Relaxed structures from a DFT study of B at the Σ7 (321)[-111] symmetric tilt grain boundary in bcc Mo

They can include metastable forms and reference structures, such as a clean host or a free molecule. Learned potentials proposed many of the starting structures, and made any amorphous part.

A slab (Mo149), relaxed in r2SCAN with the first 20 atoms held:
149
Lattice="7.2764 6.8065 0 -6.3669 6.8065 0 0 0 37.22" pbc="T T F"
Mo 0.014 1.483 17.141
Mo -3.624 8.29 17.141
Mo -0.895 8.29 17.141
Mo 1.833 8.29 17.141
Mo 4.562 8.29 17.141
Mo -2.746 5.765 18.059
Mo -0.018 5.765 18.059
Mo 2.711 5.765 18.059
Mo 5.44 5.765 18.059
Mo 1.801 12.572 18.059
Mo -0.872 1.008 19.441
Mo -4.51 7.814 19.441
Mo -1.781 7.814 19.441
Mo 0.948 7.814 19.441
Mo 3.676 7.814 19.441
Mo -1.858 3.555 19.504
Mo 0.871 3.555 19.504
Mo 3.599 3.555 19.504
Mo -0.039 10.362 19.504
Mo 2.69 10.362 19.504
Mo -2.733 5.774 6.503
Mo -0.004 5.774 6.503
Mo 2.724 5.774 6.503
Mo 5.453 5.774 6.503
Mo 1.815 12.58 6.503
Mo -1.851 3.375 7.246
Mo 0.878 3.374 7.246
Mo 3.606 3.375 7.246
Mo -0.032 10.181 7.246
Mo 2.697 10.181 7.246
Mo -4.535 7.757 7.955
Mo -1.807 7.757 7.955
Mo 0.922 7.757 7.955
Mo 3.651 7.757 7.955
Mo 6.379 7.757 7.955
Mo -3.599 5.328 8.82
Mo -0.87 5.328 8.821
Mo 1.858 5.328 8.821
Mo 4.587 5.328 8.821
Mo 0.949 12.134 8.821
Mo -2.686 2.897 9.653
Mo 0.043 2.897 9.653
Mo 2.772 2.897 9.653
Mo -0.867 9.704 9.653
Mo 1.862 9.704 9.653
Mo -5.422 7.27 10.501
Mo -2.694 7.27 10.501
Mo 0.035 7.27 10.501
Mo 2.764 7.27 10.501
Mo 5.492 7.27 10.501
Mo -1.806 4.831 11.369
Mo 0.923 4.831 11.369
Mo 3.652 4.831 11.369
Mo 0.014 11.638 11.369
Mo 2.742 11.638 11.369
Mo -0.897 2.402 12.2
Mo 1.831 2.402 12.2
Mo -1.807 9.208 12.2
Mo 0.922 9.208 12.2
Mo 3.65 9.208 12.2
Mo -3.629 6.78 13.039
Mo -0.9 6.779 13.039
Mo 1.828 6.779 13.039
Mo 4.557 6.78 13.039
Mo 0.919 13.586 13.039
Mo -2.713 4.347 13.892
Mo 0.016 4.347 13.892
Mo 2.744 4.347 13.892
Mo -0.894 11.154 13.892
Mo 1.835 11.154 13.892
Mo 0.921 1.928 14.705
Mo -2.717 8.734 14.705
Mo 0.011 8.734 14.705
Mo 2.74 8.734 14.705
Mo 5.469 8.734 14.705
Mo -4.546 6.284 15.543
Mo -1.817 6.285 15.543
Mo 0.912 6.285 15.543
Mo 3.641 6.285 15.543
Mo 6.369 6.285 15.543
Mo -0.894 3.864 16.474
Mo 1.834 3.864 16.474
Mo -1.804 10.67 16.474
Mo 0.925 10.67 16.475
Mo 3.654 10.67 16.474
Mo -2.748 5.81 20.865
Mo -0.027 5.811 20.869
Mo 2.703 5.811 20.868
Mo 5.434 5.812 20.867
Mo 1.796 12.621 20.873
Mo 4.548 8.342 21.749
Mo 0.002 1.536 21.751
Mo -3.636 8.342 21.752
Mo -0.91 8.339 21.753
Mo 1.818 8.341 21.752
Mo -3.635 3.909 22.442
Mo -0.903 3.909 22.445
Mo 1.825 3.908 22.44
Mo -1.816 10.715 22.441
Mo 0.914 10.715 22.443
Mo -4.565 6.335 23.357
Mo -1.844 6.336 23.372
Mo 0.888 6.339 23.369
Mo 3.619 6.336 23.364
Mo 6.347 6.338 23.364
Mo -1.836 1.975 24.184
Mo 0.896 1.964 24.197
Mo -2.746 8.778 24.201
Mo -0.019 8.782 24.191
Mo 2.715 8.781 24.187
Mo -2.741 4.396 25.011
Mo -0.015 4.388 25.003
Mo 2.716 4.391 25.003
Mo -0.921 11.191 25.006
Mo 1.807 11.203 25.007
Mo -0.009 0.015 25.852
Mo -3.641 6.823 25.889
Mo -0.92 6.827 25.875
Mo 1.801 6.825 25.856
Mo 4.541 6.822 25.854
Mo -0.905 2.468 26.722
Mo 1.821 2.464 26.727
Mo -1.815 9.256 26.727
Mo 0.922 9.266 26.713
Mo 3.651 9.264 26.71
Mo 3.649 4.883 27.549
Mo -4.53 4.885 27.581
Mo -1.797 4.892 27.577
Mo 0.929 4.897 27.559
Mo 0.002 11.673 27.571
Mo -5.46 7.314 28.392
Mo -2.717 7.337 28.445
Mo -0.018 7.333 28.435
Mo 2.74 7.314 28.375
Mo 5.471 7.319 28.396
Mo 2.708 2.921 29.214
Mo -0.917 9.76 29.209
Mo -0.04 2.971 29.266
Mo 1.811 9.737 29.267
Mo 4.516 9.724 29.275
Mo -0.965 5.32 29.939
Mo -3.706 5.363 29.94
Mo 1.762 5.376 29.964
Mo 4.477 5.371 29.963
Mo 0.833 12.164 29.982
Mo 6.384 7.749 30.72
Mo -4.683 7.773 30.677
Mo 0.993 7.769 30.711
Mo 3.57 7.751 30.708

A slab (BMo150), relaxed in r2SCAN with the first 20 atoms held:
151
Lattice="7.2764 6.8065 0 -6.3669 6.8065 0 0 0 37.22" pbc="T T F"
Mo 0.014 1.483 17.141
Mo -3.624 8.29 17.141
Mo -0.895 8.29 17.141
Mo 1.833 8.29 17.141
Mo 4.562 8.29 17.141
Mo -2.746 5.765 18.059
Mo -0.018 5.765 18.059
Mo 2.711 5.765 18.059
Mo 5.44 5.765 18.059
Mo 1.801 12.571 18.059
Mo -0.871 1.008 19.441
Mo -4.51 7.814 19.441
Mo -1.781 7.814 19.441
Mo 0.948 7.814 19.441
Mo 3.676 7.814 19.441
Mo -1.858 3.556 19.504
Mo 0.871 3.555 19.504
Mo 3.599 3.556 19.504
Mo -0.039 10.362 19.504
Mo 2.69 10.362 19.504
Mo -2.734 5.774 6.503
Mo -0.005 5.774 6.503
Mo 2.723 5.774 6.503
Mo 5.452 5.774 6.503
Mo 1.814 12.58 6.503
Mo -1.852 3.374 7.245
Mo 0.877 3.374 7.245
Mo 3.605 3.374 7.245
Mo -0.033 10.181 7.245
Mo 2.696 10.181 7.245
Mo -4.536 7.756 7.954
Mo -1.808 7.756 7.955
Mo 0.921 7.756 7.954
Mo 3.65 7.756 7.954
Mo 6.378 7.757 7.954
Mo -3.6 5.328 8.82
Mo -0.871 5.328 8.82
Mo 1.857 5.328 8.82
Mo 4.586 5.328 8.82
Mo 0.948 12.134 8.82
Mo -2.687 2.897 9.653
Mo 0.042 2.897 9.653
Mo 2.771 2.897 9.653
Mo -0.868 9.703 9.653
Mo 1.861 9.703 9.653
Mo -5.423 7.27 10.501
Mo -2.695 7.27 10.501
Mo 0.034 7.27 10.501
Mo 2.763 7.27 10.501
Mo 5.492 7.27 10.501
Mo -1.806 4.831 11.369
Mo 0.922 4.831 11.369
Mo 3.651 4.831 11.369
Mo 0.013 11.637 11.369
Mo 2.741 11.637 11.369
Mo -0.898 2.402 12.2
Mo 1.831 2.402 12.2
Mo -1.808 9.208 12.2
Mo 0.921 9.208 12.2
Mo 3.65 9.208 12.2
Mo -3.63 6.779 13.039
Mo -0.901 6.779 13.039
Mo 1.827 6.779 13.039
Mo 4.556 6.779 13.039
Mo 0.918 13.586 13.039
Mo -2.714 4.347 13.892
Mo 0.015 4.347 13.892
Mo 2.744 4.347 13.892
Mo -0.895 11.153 13.892
Mo 1.834 11.153 13.892
Mo 0.92 1.927 14.705
Mo -2.718 8.733 14.705
Mo 0.011 8.734 14.705
Mo 2.739 8.734 14.705
Mo 5.468 8.734 14.705
Mo -4.546 6.284 15.543
Mo -1.817 6.284 15.543
Mo 0.912 6.285 15.543
Mo 3.641 6.285 15.543
Mo 6.369 6.285 15.542
Mo -0.895 3.864 16.474
Mo 1.834 3.864 16.474
Mo -1.804 10.671 16.473
Mo 0.924 10.67 16.473
Mo 3.653 10.671 16.474
Mo -2.751 5.811 20.869
Mo -0.022 5.808 20.866
Mo 2.702 5.807 20.871
Mo 5.432 5.808 20.868
Mo 1.795 12.616 20.864
Mo 0.003 1.53 21.75
Mo -3.636 8.337 21.754
Mo -0.908 8.336 21.754
Mo 1.817 8.333 21.755
Mo 4.547 8.333 21.752
Mo -3.634 3.901 22.437
Mo -0.902 3.903 22.437
Mo 1.824 3.905 22.444
Mo -1.816 10.71 22.446
Mo 0.913 10.708 22.441
Mo -4.566 6.329 23.36
Mo -1.835 6.329 23.363
Mo 0.888 6.328 23.376
Mo 3.614 6.328 23.372
Mo 6.344 6.329 23.363
Mo -1.834 1.964 24.18
Mo 0.896 1.966 24.189
Mo -2.74 8.772 24.198
Mo -0.02 8.771 24.203
Mo 2.709 8.767 24.191
Mo -2.738 4.38 24.989
Mo -0.007 4.382 25.012
Mo 2.714 4.384 25.021
Mo -0.926 11.188 25.008
Mo 1.805 11.19 24.994
Mo 7.263 6.816 25.847
Mo -3.644 6.814 25.857
Mo -0.917 6.813 25.884
Mo 1.795 6.811 25.887
Mo 4.525 6.81 25.867
Mo -0.905 2.444 26.704
Mo 1.837 2.45 26.725
Mo -1.812 9.245 26.746
Mo 0.905 9.25 26.707
Mo 3.648 9.247 26.69
Mo -4.533 4.894 27.528
Mo -1.812 4.872 27.532
Mo 0.917 4.877 27.605
Mo 3.649 4.871 27.584
Mo 0.01 11.678 27.557
Mo -5.438 7.312 28.384
Mo -2.708 7.294 28.422
Mo 2.715 7.309 28.437
Mo 5.474 7.296 28.388
Mo 0.009 7.329 28.492
Mo 0.006 2.891 29.235
Mo 4.547 9.687 29.237
Mo 1.859 9.789 29.176
Mo 2.714 2.913 29.291
Mo -0.934 9.74 29.302
Mo -1.123 5.147 29.971
Mo -3.77 5.35 29.97
Mo 4.515 5.347 29.988
Mo 1.772 5.401 29.992
Mo 0.831 12.151 29.986
Mo -4.588 7.743 30.733
Mo -1.845 7.729 30.736
Mo 3.641 7.777 30.729
Mo 6.382 7.753 30.718
B 0.095 6.621 30.843
Mo 1.115 8.375 30.985

A slab (Mo150), relaxed in r2SCAN with the first 20 atoms held:
150
Lattice="7.2764 6.8065 0 -6.3669 6.8065 0 0 0 37.22" pbc="T T F"
Mo 0.014 1.483 17.141
Mo -3.624 8.29 17.141
Mo -0.895 8.29 17.141
Mo 1.833 8.29 17.141
Mo 4.562 8.29 17.141
Mo -2.746 5.765 18.059
Mo -0.018 5.765 18.059
Mo 2.711 5.765 18.059
Mo 5.44 5.765 18.059
Mo 1.801 12.571 18.059
Mo -0.871 1.008 19.441
Mo -4.51 7.814 19.441
Mo -1.781 7.814 19.441
Mo 0.948 7.814 19.441
Mo 3.676 7.814 19.441
Mo -1.858 3.556 19.504
Mo 0.871 3.555 19.504
Mo 3.599 3.556 19.504
Mo -0.039 10.362 19.504
Mo 2.69 10.362 19.504
Mo -2.733 5.777 6.503
Mo -0.004 5.777 6.503
Mo 2.724 5.777 6.504
Mo 5.453 5.777 6.504
Mo 1.815 12.584 6.504
Mo -1.851 3.378 7.246
Mo 0.878 3.378 7.246
Mo 3.606 3.378 7.246
Mo -0.032 10.184 7.246
Mo 2.697 10.184 7.246
Mo -4.535 7.76 7.955
Mo -1.807 7.76 7.955
Mo 0.922 7.76 7.955
Mo 3.651 7.76 7.955
Mo 6.379 7.76 7.955
Mo -3.599 5.331 8.82
Mo -0.87 5.331 8.82
Mo 1.858 5.331 8.82
Mo 4.587 5.331 8.82
Mo 0.949 12.137 8.82
Mo -2.686 2.9 9.653
Mo 0.043 2.9 9.653
Mo 2.772 2.9 9.653
Mo -0.867 9.706 9.653
Mo 1.862 9.706 9.653
Mo -5.422 7.273 10.501
Mo -2.694 7.273 10.501
Mo 0.035 7.273 10.501
Mo 2.764 7.273 10.501
Mo 5.492 7.273 10.501
Mo -1.806 4.834 11.369
Mo 0.923 4.834 11.369
Mo 3.652 4.834 11.369
Mo 0.013 11.64 11.369
Mo 2.742 11.64 11.369
Mo -0.897 2.404 12.2
Mo 1.831 2.404 12.2
Mo -1.807 9.211 12.2
Mo 0.922 9.211 12.2
Mo 3.65 9.211 12.2
Mo -3.629 6.781 13.039
Mo -0.901 6.781 13.039
Mo 1.828 6.782 13.039
Mo 4.557 6.781 13.039
Mo 0.919 13.588 13.039
Mo -2.713 4.349 13.892
Mo 0.016 4.349 13.892
Mo 2.744 4.349 13.892
Mo -0.894 11.155 13.891
Mo 1.835 11.155 13.892
Mo 0.921 1.929 14.705
Mo -2.717 8.735 14.705
Mo 0.011 8.735 14.705
Mo 2.74 8.735 14.705
Mo 5.468 8.735 14.705
Mo -4.545 6.286 15.542
Mo -1.816 6.286 15.542
Mo 0.912 6.286 15.542
Mo 3.641 6.286 15.543
Mo 6.37 6.286 15.542
Mo -0.894 3.865 16.473
Mo 1.834 3.865 16.473
Mo -1.804 10.671 16.473
Mo 0.925 10.671 16.473
Mo 3.653 10.671 16.473
Mo -2.749 5.812 20.866
Mo -0.02 5.812 20.866
Mo 2.708 5.812 20.866
Mo 5.437 5.812 20.866
Mo 1.799 12.618 20.866
Mo 0.005 1.534 21.752
Mo -3.633 8.34 21.752
Mo -0.904 8.34 21.751
Mo 1.825 8.34 21.752
Mo 4.553 8.34 21.751
Mo -3.628 3.909 22.439
Mo -0.899 3.909 22.44
Mo 1.829 3.909 22.439
Mo -1.809 10.716 22.44
Mo 0.92 10.716 22.439
Mo -4.561 6.336 23.366
Mo -1.833 6.335 23.366
Mo 0.896 6.335 23.366
Mo 3.625 6.335 23.366
Mo 6.354 6.335 23.366
Mo -1.83 1.975 24.19
Mo 0.899 1.975 24.19
Mo -2.739 8.781 24.19
Mo -0.01 8.781 24.19
Mo 2.718 8.781 24.19
Mo -2.733 4.39 25.005
Mo -0.004 4.39 25.005
Mo 2.725 4.39 25.005
Mo -0.914 11.196 25.005
Mo 1.815 11.196 25.005
Mo -0.006 0.016 25.859
Mo -3.645 6.822 25.859
Mo -0.916 6.822 25.859
Mo 1.813 6.822 25.859
Mo 4.542 6.822 25.859
Mo -0.894 2.459 26.721
Mo 1.834 2.459 26.721
Mo -1.804 9.265 26.721
Mo 0.925 9.265 26.721
Mo 3.653 9.265 26.721
Mo -4.523 4.884 27.567
Mo -1.795 4.884 27.567
Mo 0.934 4.884 27.567
Mo 3.663 4.884 27.567
Mo 0.024 11.69 27.567
Mo -5.44 7.319 28.401
Mo -2.711 7.32 28.402
Mo 0.018 7.32 28.401
Mo 2.747 7.32 28.402
Mo 5.476 7.32 28.402
Mo -2.734 2.94 29.27
Mo -0.005 2.94 29.269
Mo 2.724 2.939 29.269
Mo -0.916 9.746 29.269
Mo 1.814 9.746 29.27
Mo -3.694 5.365 29.974
Mo -0.965 5.365 29.974
Mo 1.764 5.365 29.974
Mo 4.492 5.365 29.974
Mo 0.854 12.171 29.974
Mo -4.574 7.763 30.718
Mo -1.849 7.763 30.718
Mo 0.884 7.763 30.718
Mo 3.611 7.763 30.719
Mo 6.339 7.763 30.718
